Relaxed point defects in TiS2 (R-3m)

Each is one defect in a periodic cell, named by the atoms that it adds and removes. Nearby atoms may have rearranged, and its site needn't be the most stable one. Unless it was free, the lattice is the bulk crystal's, which may come from another functional.

Ti in place of one S atom (S31Ti17, charge +6), relaxed in r2SCAN+rVV10:
48
Lattice="6.8204 -3.9377 -6.3036 0 7.8755 -6.3036 6.8204 3.9377 6.3036" pbc="T T T"
Ti 6.814 3.939 -12.494
S 6.824 -0.109 -7.759
S 8.52 2.992 -7.756
S 3.313 5.983 -7.756
S 10.399 6.016 -7.843
S 5.188 3.008 -7.677
S 6.855 5.872 -7.737
Ti 8.788 5.065 -6.611
Ti 6.872 1.763 -6.549
Ti 4.957 5.084 -6.533
Ti 10.227 2.098 -6.335
Ti 6.962 7.813 -6.321
Ti 8.48 -1.068 -6.174
Ti 3.297 7.887 -6.168
S 8.52 1.031 -4.988
S 10.171 4 -4.968
S 8.565 6.796 -4.963
S 5.148 6.884 -4.995
S 6.799 -1.95 -4.793
S 5.233 1.177 -4.83
S 3.609 3.949 -4.828
S 1.7 6.871 -4.796
S 11.925 6.887 -4.832
Ti 4.95 2.876 -2.872
S 6.727 3.893 -1.659
S 5.051 1.03 -1.46
S 3.395 3.877 -1.459
S 8.578 0.987 -1.43
S 11.979 1.019 -1.359
S 10.292 3.947 -1.396
S 5.132 6.954 -1.447
S 8.573 6.958 -1.412
S 6.864 9.878 -1.366
S 1.68 0.977 -1.336
Ti 10.222 5.903 -0.055
Ti 6.819 5.975 -0.078
Ti 10.303 0.048 0.043
Ti 8.604 2.921 -0.03
Ti 5.191 8.885 0.026
Ti 8.466 8.87 0.044
Ti 11.919 2.893 0.058
Ti 5.143 2.962 0.166
S 8.505 4.915 1.308
S 5.134 4.965 1.341
S 6.861 1.954 1.361
S 10.221 1.999 1.448
S 6.837 7.843 1.417
S 3.425 1.996 1.471
